Relaxed surfaces of CuHfAu (P4/nmm)

Miller indices refer to the conventional cell with roughly a = 3.4 Å, c = 8.6 Å. A slab's termination, or an adsorbate's site, needn't be the most stable one. Unless it was free, the lattice is the bulk crystal's, which may come from another functional.

A (110) slab (10 Au, 10 Cu and 10 Hf atoms), relaxed in r2SCAN:
30
Lattice="4.8619 0 0 0 8.5127 0 0 0 24.7238" pbc="T T F"
Au 2.431 3.441 7.399
Au 0 5.072 7.399
Hf 0 2.075 7.485
Hf 2.431 6.438 7.485
Cu 2.431 0.601 7.658
Cu 0 7.912 7.658
Hf 2.431 2.054 9.879
Au 0 3.46 9.914
Au 2.431 5.053 9.914
Hf 0 6.458 9.879
Cu 0 0.619 9.996
Cu 2.431 7.894 9.996
Cu 2.431 0.616 12.362
Hf 0 2.044 12.362
Au 2.431 3.472 12.362
Au 0 5.041 12.362
Hf 2.431 6.469 12.362
Cu 0 7.897 12.362
Cu 0 0.619 14.728
Cu 2.431 7.894 14.728
Hf 2.431 2.054 14.844
Au 0 3.46 14.81
Au 2.431 5.053 14.81
Hf 0 6.458 14.844
Cu 2.431 0.601 17.066
Cu 0 7.912 17.066
Hf 0 2.075 17.238
Hf 2.431 6.438 17.238
Au 2.431 3.441 17.325
Au 0 5.072 17.325

A (001) slab (4 Au, 4 Cu and 4 Hf atoms, net moment 0.3 μB), relaxed in r2SCAN:
12
Lattice="3.4379 0 0 0 3.4379 0 0 0 30.4685" pbc="T T F"
Au 0.859 0.859 7.529
Hf 2.578 2.578 8.912
Cu 0.859 0.859 10.379
Cu 2.578 2.578 11.574
Hf 0.859 0.859 12.998
Au 2.578 2.578 14.449
Au 0.859 0.859 16.02
Hf 2.578 2.578 17.47
Cu 0.859 0.859 18.894
Cu 2.578 2.578 20.09
Hf 0.859 0.859 21.557
Au 2.578 2.578 22.939

A (111) slab (10 Au, 10 Cu and 10 Hf atoms, net moment 1.5 μB), relaxed in r2SCAN:
30
Lattice="4.8619 0 0 2.431 8.853 0 0 0 26.26" pbc="T T F"
Au 4.862 4.073 7.609
Hf 2.431 5.399 7.986
Cu 4.862 6.66 8.535
Cu 2.431 7.844 8.782
Hf 2.431 0.357 9.03
Au 4.862 1.67 9.181
Au 2.431 3.194 9.59
Hf 4.862 4.527 10.249
Cu 2.431 5.916 10.662
Cu 4.862 7.085 11.123
Hf 2.431 8.515 11.338
Au 2.431 1.033 11.709
Au 4.862 2.501 12.163
Hf 2.431 3.877 12.511
Cu 4.862 5.255 13.03
Cu 2.431 6.443 13.23
Hf 4.862 7.822 13.749
Au 4.862 0.344 14.097
Au 2.431 1.813 14.551
Hf 4.862 3.183 14.922
Cu 2.431 4.613 15.137
Cu 4.862 5.782 15.598
Hf 2.431 7.171 16.011
Au 4.862 8.504 16.67
Au 4.862 1.175 17.079
Hf 2.431 2.488 17.23
Cu 4.862 3.855 17.478
Cu 2.431 5.038 17.725
Hf 4.862 6.299 18.274
Au 2.431 7.625 18.651

A (112) slab (10 Au, 10 Cu and 10 Hf atoms, net moment 1.5 μB), relaxed in r2SCAN:
30
Lattice="4.8619 0 0 0 9.8033 0 0 0 24.9582" pbc="T T F"
Au 0 5.14 7.676
Cu 0 9.539 7.929
Hf 2.431 1.118 8.348
Hf 2.431 6.34 8.377
Au 0 2.427 8.507
Cu 0 7.442 9.163
Au 2.431 3.797 9.401
Cu 2.431 8.578 9.66
Hf 0 4.957 10.346
Hf 0 9.778 10.408
Au 2.431 1.259 11.037
Cu 2.431 6.26 11.088
Au 0 2.574 11.741
Cu 0 7.258 11.776
Hf 2.431 3.84 12.437
Hf 2.431 8.533 12.522
Cu 0 5.114 13.183
Au 0 9.799 13.217
Au 2.431 1.31 13.921
Cu 2.431 6.113 13.87
Hf 0 2.595 14.55
Hf 0 7.416 14.613
Cu 2.431 3.795 15.299
Au 2.431 8.575 15.557
Cu 0 4.931 15.795
Au 0 0.142 16.451
Hf 2.431 1.452 16.61
Hf 2.431 6.033 16.581
Cu 0 2.833 17.029
Au 0 7.233 17.283
